Relaxed structures: Fm-3m Pt(100) on P63/mmc AuSn(10-10)

6 cells of Pt(100) on 2 of AuSn(10-10), with [011] along [0001]; the film is strained by +3.8% and +0.4% in the plane and −3.6% along its normal. The learned potential PET-MAD placed the film on the substrate, for up to three pairs of terminations. DFT then relaxed up to 6 Å on each side of the interface, with the rest of the substrate held and the rest of the film rigid, and the same atoms of each slab alone.

The interface (Au16Pt36Sn16), relaxed in r2SCAN+rVV10:
68
Lattice="0 5.5855 0 -8.6686 0 0 0 0 38.4" pbc="T T F"
Sn -8.649 1.395 6.948
Sn -4.315 1.395 6.948
Au -6.482 2.8 8.09
Au -2.148 2.8 8.09
Au -6.484 5.575 8.098
Au -2.15 5.575 8.098
Sn -8.65 4.188 9.204
Sn -4.316 4.188 9.204
Sn -6.501 1.397 10.587
Sn -2.167 1.397 10.587
Au -4.334 0 11.745
Au 0 0 11.745
Au -4.334 2.793 11.745
Au 0 2.793 11.745
Sn -6.501 4.189 12.996
Sn -2.167 4.189 12.996
Sn -4.334 1.396 14.248
Sn 0 1.396 14.248
Au -6.433 2.792 15.495
Au -2.236 2.792 15.495
Au -6.43 5.581 15.491
Au -2.24 5.58 15.491
Sn -0.001 4.19 16.488
Sn -4.336 4.18 16.959
Sn -6.347 1.387 17.981
Sn -2.332 1.388 17.981
Au -0.005 2.735 18.841
Au -0.006 0.044 18.853
Au -4.341 2.759 19.505
Au -4.34 5.582 19.5
Sn -6.844 4.176 20.285
Sn -1.838 4.175 20.284
Pt -0.008 0.025 21.814
Pt -0.007 2.74 21.813
Pt -5.703 0.052 22.076
Pt -2.978 0.052 22.076
Pt -5.704 2.711 22.076
Pt -2.978 2.711 22.076
Pt -7.283 1.381 23.902
Pt -1.4 1.381 23.902
Pt -7.27 4.174 23.893
Pt -1.413 4.174 23.893
Pt -4.342 4.174 24.032
Pt -4.341 1.381 24.065
Pt -0.007 2.78 25.83
Pt -0.007 5.567 25.83
Pt -5.826 2.783 25.862
Pt -2.858 2.783 25.862
Pt -5.826 5.565 25.861
Pt -2.858 5.565 25.862
Pt -7.231 1.381 27.726
Pt -4.342 1.381 27.726
Pt -1.452 1.381 27.726
Pt -7.231 4.174 27.726
Pt -4.342 4.174 27.726
Pt -1.452 4.174 27.726
Pt -5.784 2.777 29.618
Pt -2.895 2.777 29.618
Pt -0.005 2.777 29.618
Pt -5.784 5.569 29.618
Pt -2.895 5.569 29.618
Pt -0.005 5.569 29.618
Pt -7.228 1.382 31.463
Pt -4.338 1.382 31.463
Pt -1.449 1.382 31.463
Pt -7.228 4.175 31.463
Pt -4.338 4.175 31.463
Pt -1.449 4.175 31.463

The strained slab of Fm-3m Pt(100) alone (Pt36), relaxed in r2SCAN+rVV10:
36
Lattice="0 5.5855 0 -8.6686 0 0 0 0 22.4" pbc="T T F"
Pt -5.788 2.776 6.527
Pt -2.899 2.776 6.527
Pt -0.009 2.776 6.527
Pt -5.788 5.569 6.527
Pt -2.899 5.569 6.527
Pt -0.009 5.569 6.527
Pt -7.233 1.379 8.38
Pt -4.344 1.379 8.38
Pt -1.454 1.379 8.38
Pt -7.233 4.172 8.38
Pt -4.344 4.172 8.38
Pt -1.454 4.172 8.38
Pt -5.789 2.776 10.261
Pt -2.9 2.776 10.261
Pt -0.01 2.776 10.261
Pt -5.789 5.568 10.261
Pt -2.9 5.568 10.261
Pt -0.01 5.568 10.261
Pt -7.234 1.379 12.146
Pt -4.345 1.379 12.146
Pt -1.455 1.379 12.146
Pt -7.234 4.172 12.146
Pt -4.345 4.172 12.146
Pt -1.455 4.172 12.146
Pt -5.787 2.775 14.037
Pt -2.897 2.775 14.037
Pt -0.008 2.775 14.037
Pt -5.787 5.567 14.037
Pt -2.897 5.567 14.037
Pt -0.008 5.567 14.037
Pt -7.23 1.38 15.883
Pt -4.341 1.38 15.883
Pt -1.451 1.38 15.883
Pt -7.23 4.173 15.883
Pt -4.341 4.173 15.883
Pt -1.451 4.173 15.883
